Relaxed point defects in Sm3La5O12 (P3m1)

Each is one defect in a periodic cell, named by the atoms that it adds and removes. Nearby atoms may have rearranged, and its site needn't be the most stable one. Unless it was free, the lattice is the bulk crystal's, which may come from another functional.

One O vacancy (La15O35Sm9, charge +2), loosely relaxed in r2SCAN:
59
Lattice="7.7571 0 -6.053 -3.8786 6.7179 -6.053 3.8786 6.7179 6.053" pbc="T T T"
O 3.85 9.127 -8.486
O 5.792 5.609 -8.252
O 1.959 5.617 -8.242
La 5.693 7.891 -7.677
La 3.847 4.499 -7.573
La 1.938 7.885 -7.586
O 0.036 6.677 -6.101
O 3.959 6.831 -6.09
O 5.765 10.119 -6.117
O 6.056 3.518 -5.832
O 7.778 6.425 -5.827
Sm 7.704 2.083 -4.716
Sm 5.71 5.725 -4.718
La 3.883 2.276 -4.618
La -0.035 8.942 -4.623
La 7.785 8.936 -4.619
Sm -1.928 5.526 -4.543
Sm 1.869 5.627 -4.544
Sm 3.869 8.967 -4.515
Sm 5.812 12.303 -4.51
O 3.828 4.567 -4.058
O -1.991 7.752 -4.054
O 5.777 1.071 -3.968
O 0 4.477 -3.979
O 1.949 7.844 -3.971
O 5.796 7.896 -3.972
O 3.878 11.194 -3.979
O 7.746 11.205 -3.968
O 5.983 5.534 -2.437
O 9.561 5.492 -2.432
O 0.005 2.213 -2.2
O 3.844 2.298 -2.153
O 1.961 5.614 -2.2
O -0.032 8.901 -2.156
O 3.882 8.92 -2.195
O 7.82 8.96 -2.155
O 1.909 12.325 -2.192
La 3.99 4.563 -1.627
La 9.714 7.707 -1.623
La 1.939 1.08 -1.522
La -0.002 4.478 -1.452
La 5.856 7.81 -1.535
La 1.971 7.854 -1.523
La -0.045 11.175 -1.532
La 3.874 11.185 -1.462
La 7.758 4.477 -1.252
O 5.88 3.385 -0.065
O 7.746 6.653 -0.066
O 3.934 6.593 -0.038
O 11.498 6.73 -0.038
O 1.949 10.125 -0.047
O 5.766 10.056 -0.048
O 1.673 3.49 0.228
Sm 2.102 5.628 1.34
Sm 5.832 5.6 1.54
Sm 3.933 9 1.51
O 2.036 7.835 1.998
O 3.941 4.466 2.083
O 5.816 7.825 2.084

One O vacancy (La15O35Sm9), loosely relaxed in r2SCAN:
59
Lattice="7.7571 0 -6.053 -3.8786 6.7179 -6.053 3.8786 6.7179 6.053" pbc="T T T"
O 1.95 5.624 -8.262
O 5.811 5.567 -8.305
O 3.895 8.972 -8.298
La 3.876 4.486 -7.552
La 5.794 7.785 -7.597
La 1.971 7.846 -7.54
O 5.873 3.392 -6.079
O 0.003 6.653 -6.08
O 3.888 6.698 -6.127
La 3.881 2.248 -4.604
Sm 7.765 2.275 -4.559
Sm -1.934 5.559 -4.57
Sm 1.904 5.585 -4.558
Sm 5.805 5.609 -4.572
La 7.776 8.944 -4.583
La -0.015 8.957 -4.615
Sm 3.85 8.958 -4.532
Sm 5.799 12.336 -4.522
O 5.862 1.127 -3.997
O -0.002 4.465 -3.986
O 3.865 4.52 -4.01
O 7.737 4.5 -3.997
O -1.98 7.795 -4.023
O 1.944 7.809 -3.998
O 5.782 7.837 -3.996
O 3.907 11.181 -3.97
O 7.738 11.224 -3.989
O 5.79 5.615 -2.252
O 1.973 12.332 -2.254
O 0.006 2.228 -2.234
O 3.886 2.251 -2.173
O 1.931 5.6 -2.237
O 9.7 5.581 -2.244
O 3.853 8.949 -2.217
O 7.771 8.937 -2.16
O -0.025 8.968 -2.188
La 1.932 1.11 -1.499
La -0.004 4.465 -1.485
La 3.865 4.516 -1.502
La 7.726 4.506 -1.529
La 1.936 7.823 -1.491
La 5.782 7.838 -1.494
La 9.733 7.807 -1.497
La 0.047 11.24 -1.542
La 3.894 11.2 -1.472
O 3.874 6.722 -0.099
O 1.884 3.396 -0.007
O 5.87 3.404 -0.032
O 7.737 6.647 -0.008
O 0.011 6.651 -0.044
O 1.983 10.132 -0.023
O 5.761 10.102 -0.039
Sm 1.929 5.581 1.495
Sm 5.873 5.596 1.483
Sm 3.893 8.966 1.499
O 3.903 4.529 2.03
O 5.792 7.825 2.046
O 1.993 7.806 2.051
O 3.893 6.728 5.942

One O vacancy (La15O35Sm9, charge +1, atomic moments summing to 0.3 μB), loosely relaxed in r2SCAN:
59
Lattice="7.7571 0 -6.053 -3.8786 6.7179 -6.053 3.8786 6.7179 6.053" pbc="T T T"
O 5.789 5.547 -8.321
O 1.956 5.642 -8.281
O 3.925 8.998 -8.251
La 3.858 4.472 -7.562
La 5.79 7.734 -7.605
La 1.969 7.862 -7.525
O 5.866 3.395 -6.078
O -0.004 6.644 -6.078
O 3.887 6.71 -6.13
La 3.888 2.266 -4.595
Sm -1.937 5.548 -4.587
Sm 1.89 5.582 -4.55
Sm 5.798 5.621 -4.581
La 7.816 8.906 -4.582
La -0.04 8.959 -4.602
Sm 7.777 2.3 -4.541
Sm 3.793 8.934 -4.517
Sm 5.824 12.403 -4.516
O 5.768 7.879 -4.051
O 7.706 11.196 -4.051
O 5.88 1.153 -3.972
O -0.006 4.451 -3.987
O 3.858 4.533 -4.004
O 7.728 4.516 -3.972
O -1.99 7.783 -4.003
O 1.916 7.809 -3.98
O 3.959 11.166 -4.04
O 5.791 5.645 -2.258
O 2 12.32 -2.275
O 0.015 2.215 -2.233
O 3.884 2.263 -2.164
O 9.709 5.548 -2.207
O 1.918 5.594 -2.228
O 3.833 8.948 -2.231
O 7.779 8.929 -2.185
O -0.057 8.979 -2.148
La 0.089 11.254 -1.555
La 1.945 1.107 -1.503
La -0.013 4.449 -1.485
La 3.861 4.529 -1.499
La 7.69 4.538 -1.532
La 1.924 7.814 -1.474
La 9.742 7.804 -1.481
La 5.774 7.864 -1.504
La 3.916 11.196 -1.49
O 3.878 6.729 -0.099
O 5.766 10.101 -0.059
O 1.877 3.396 0.024
O 5.883 3.399 -0.03
O -0.017 6.651 -0.045
O 7.76 6.658 -0.012
O 1.983 10.126 -0.027
Sm 1.935 5.559 1.508
Sm 5.892 5.589 1.466
Sm 3.898 8.951 1.499
O 3.917 4.53 2.041
O 5.805 7.82 2.041
O 1.994 7.783 2.063
O 3.896 6.704 5.946

One O vacancy (La15O35Sm9, charge -2, atomic moments summing to 1 μB), loosely relaxed in r2SCAN:
59
Lattice="7.7571 0 -6.053 -3.8786 6.7179 -6.053 3.8786 6.7179 6.053" pbc="T T T"
O 5.794 5.542 -8.324
O 1.952 5.609 -8.273
O 3.863 8.948 -8.272
La 3.872 4.491 -7.559
La 5.789 7.774 -7.594
La 1.969 7.81 -7.458
O 3.982 6.607 -6.195
O 5.869 3.37 -6.082
O -0.047 6.599 -6.089
O 7.709 6.617 -6.093
O 5.723 10.169 -6.051
La 3.884 2.231 -4.57
Sm 7.733 2.268 -4.551
Sm -1.847 5.607 -4.56
Sm 5.811 5.599 -4.574
La 7.739 8.976 -4.638
Sm 5.825 12.334 -4.55
Sm 1.901 5.593 -4.533
La 0.079 8.911 -4.54
Sm 3.864 9.04 -4.53
O 5.846 1.115 -3.982
O 0.016 4.402 -4.003
O 3.885 4.498 -3.99
O 7.742 4.48 -3.976
O -2.018 7.838 -4.042
O 5.786 7.824 -4.025
O 7.77 11.243 -4.039
O 3.917 11.262 -3.953
O 0.001 2.226 -2.259
O 9.69 5.615 -2.263
O 2.018 5.608 -2.236
O 5.825 5.602 -2.249
O 3.913 8.903 -2.237
O 7.759 8.951 -2.227
O 1.923 12.374 -2.21
O 3.899 2.231 -2.133
O -0.098 9.01 -2.082
La 1.924 1.138 -1.459
La 0.021 4.503 -1.536
La 3.897 4.508 -1.474
La 7.77 4.479 -1.478
La 5.806 7.812 -1.514
La 9.714 7.831 -1.519
La 1.917 7.86 -1.519
La 0.009 11.235 -1.523
La 3.856 11.178 -1.502
O 1.832 3.45 -0.077
O 3.939 6.701 -0.055
O 7.811 6.682 -0.052
O 1.999 10.131 -0.055
O 5.76 10.058 -0.059
O 5.908 3.475 -0.018
Sm 5.812 5.534 1.53
Sm 1.902 5.58 1.472
Sm 3.895 8.925 1.474
O 3.826 4.53 2.044
O 1.958 7.818 2.012
O 5.807 7.809 2.064
O 3.827 6.768 5.954

One O vacancy (La15O35Sm9, charge -4), loosely relaxed in r2SCAN:
59
Lattice="7.7571 0 -6.053 -3.8786 6.7179 -6.053 3.8786 6.7179 6.053" pbc="T T T"
O 5.753 5.423 -8.363
O 1.949 5.585 -8.263
O 3.883 8.939 -8.258
La 5.796 7.667 -7.67
La 3.836 4.433 -7.58
La 1.983 7.782 -7.438
O 3.974 6.52 -6.219
O 5.808 3.322 -6.073
O 7.622 6.517 -6.084
O 0.035 6.608 -6.058
O 5.657 10.324 -5.989
La 7.712 8.999 -4.748
Sm 7.7 2.266 -4.559
Sm -1.763 5.576 -4.571
Sm 5.799 5.596 -4.602
Sm 5.83 12.351 -4.566
La 3.875 2.235 -4.546
Sm 1.913 5.679 -4.505
La 0.139 8.873 -4.499
Sm 3.822 9.112 -4.5
O 0.106 4.352 -4.067
O -2.057 7.825 -4.12
O 5.765 7.833 -4.094
O 7.767 11.247 -4.095
O 3.883 4.492 -3.961
O 7.718 4.459 -3.964
O 5.832 1.129 -3.911
O 3.918 11.34 -3.926
O -0.007 2.232 -2.3
O 5.847 5.584 -2.277
O 9.659 5.641 -2.309
O 7.765 8.937 -2.346
O 2.111 5.632 -2.18
O 3.959 8.886 -2.213
O 3.913 2.24 -2.064
O 1.908 12.46 -2.129
O -0.175 9.031 -1.75
La 0.057 4.549 -1.606
La 1.888 7.906 -1.556
La 9.703 7.851 -1.573
La 7.789 4.473 -1.474
La 5.841 7.799 -1.543
La 3.81 11.164 -1.52
La 0.009 11.267 -1.537
La 1.911 1.199 -1.398
La 3.944 4.516 -1.439
O 1.732 3.493 -0.09
O 7.86 6.741 -0.087
O 11.486 6.849 -0.118
O 5.831 9.891 -0.097
O 5.932 3.491 0.016
O 4.127 6.654 0.006
O 2.035 10.22 -0.023
Sm 1.849 5.554 1.438
Sm 3.94 8.875 1.434
Sm 5.764 5.511 1.589
O 1.951 7.813 1.893
O 3.757 4.53 2.049
O 5.833 7.812 2.15

One O vacancy (La15O35Sm9, charge -3, atomic moments summing to 1.5 μB), loosely relaxed in r2SCAN:
59
Lattice="7.7571 0 -6.053 -3.8786 6.7179 -6.053 3.8786 6.7179 6.053" pbc="T T T"
O 5.783 5.548 -8.299
O 1.954 5.625 -8.26
O 3.876 8.949 -8.259
La 5.819 7.784 -7.581
La 3.86 4.48 -7.542
La 1.96 7.834 -7.463
O 5.851 3.333 -6.114
O -0.088 6.64 -6.098
O 3.976 6.632 -6.132
O 7.675 6.615 -6.082
O 5.825 10.218 -6.112
La 7.767 9 -4.661
La 3.883 2.223 -4.59
La 0.066 8.91 -4.552
Sm 5.825 12.325 -4.55
Sm 7.748 2.269 -4.548
Sm -1.838 5.6 -4.548
Sm 1.957 5.69 -4.486
Sm 5.775 5.653 -4.55
Sm 3.796 8.95 -4.498
O 5.855 1.11 -3.989
O 0.039 4.421 -4.007
O 3.896 4.457 -3.991
O 7.734 4.478 -3.99
O -2.02 7.828 -4.005
O 5.832 7.88 -4.031
O 3.928 11.242 -3.971
O 7.772 11.26 -4.009
O -0.003 2.22 -2.286
O 9.692 5.621 -2.296
O 5.882 5.595 -2.246
O 3.933 9.005 -2.173
O 7.781 8.957 -2.239
O 1.928 12.381 -2.24
O 3.894 2.237 -2.15
O 1.953 5.528 -2.149
O -0.066 9 -2.1
La 1.968 7.83 -1.55
La 1.921 1.142 -1.472
La -0.005 4.485 -1.523
La 3.92 4.539 -1.51
La 7.795 4.473 -1.466
La 5.79 7.825 -1.55
La 9.719 7.83 -1.533
La 0.016 11.235 -1.547
La 3.859 11.212 -1.497
O 3.961 6.701 -0.092
O 5.8 10.014 -0.082
O 1.798 3.374 -0.042
O 5.899 3.495 -0.048
O 7.834 6.666 -0.048
O 1.991 10.206 -0.024
Sm 5.828 5.525 1.508
Sm 1.886 5.58 1.451
Sm 3.912 8.95 1.452
O 3.825 4.541 2.013
O 1.978 7.818 1.982
O 5.803 7.803 2.046
O 3.838 6.766 5.936

One O vacancy (La15O35Sm9, charge -1, atomic moments summing to 0.5 μB), relaxed in r2SCAN:
59
Lattice="7.7571 0 -6.053 -3.8786 6.7179 -6.053 3.8786 6.7179 6.053" pbc="T T T"
O 1.954 5.614 -8.279
O 5.824 5.586 -8.322
O 3.848 8.948 -8.271
La 3.888 4.504 -7.566
La 5.767 7.808 -7.552
La 1.951 7.815 -7.47
O 3.956 6.639 -6.17
O 5.894 3.387 -6.083
O -0.061 6.611 -6.101
O 7.734 6.636 -6.069
O 5.755 10.097 -6.086
La 3.886 2.217 -4.583
Sm 1.922 5.509 -4.578
Sm -1.913 5.601 -4.58
Sm 5.825 5.595 -4.56
La 0.023 9.001 -4.567
La 7.735 8.956 -4.603
Sm 5.835 12.332 -4.555
Sm 7.745 2.266 -4.537
Sm 3.87 9.022 -4.52
O 5.856 1.11 -3.999
O -0.01 4.46 -3.985
O 3.889 4.498 -3.999
O 7.751 4.477 -3.966
O -1.986 7.828 -4.024
O 5.79 7.813 -3.997
O 3.94 11.243 -3.983
O 7.768 11.23 -4.015
O 1.935 5.677 -2.312
O 0.009 2.242 -2.238
O 3.892 2.24 -2.16
O 5.817 5.596 -2.238
O 9.696 5.604 -2.236
O -0.065 8.909 -2.175
O 3.934 8.903 -2.234
O 7.769 8.954 -2.183
O 1.926 12.365 -2.227
La 1.933 1.117 -1.478
La 0.007 4.497 -1.507
La 3.866 4.527 -1.508
La 7.761 4.476 -1.469
La 5.814 7.807 -1.494
La 9.73 7.823 -1.505
La 1.964 7.886 -1.469
La 0.02 11.198 -1.545
La 3.859 11.185 -1.521
O 1.898 3.464 -0.064
O 3.878 6.722 -0.091
O 5.852 3.458 -0.031
O 7.793 6.662 -0.034
O 1.986 10.109 -0.049
O 5.756 10.104 -0.026
Sm 5.832 5.527 1.52
Sm 1.897 5.604 1.491
Sm 3.891 8.957 1.498
O 3.821 4.555 2.048
O 1.97 7.83 2.048
O 5.794 7.808 2.043
O 3.87 6.716 5.968
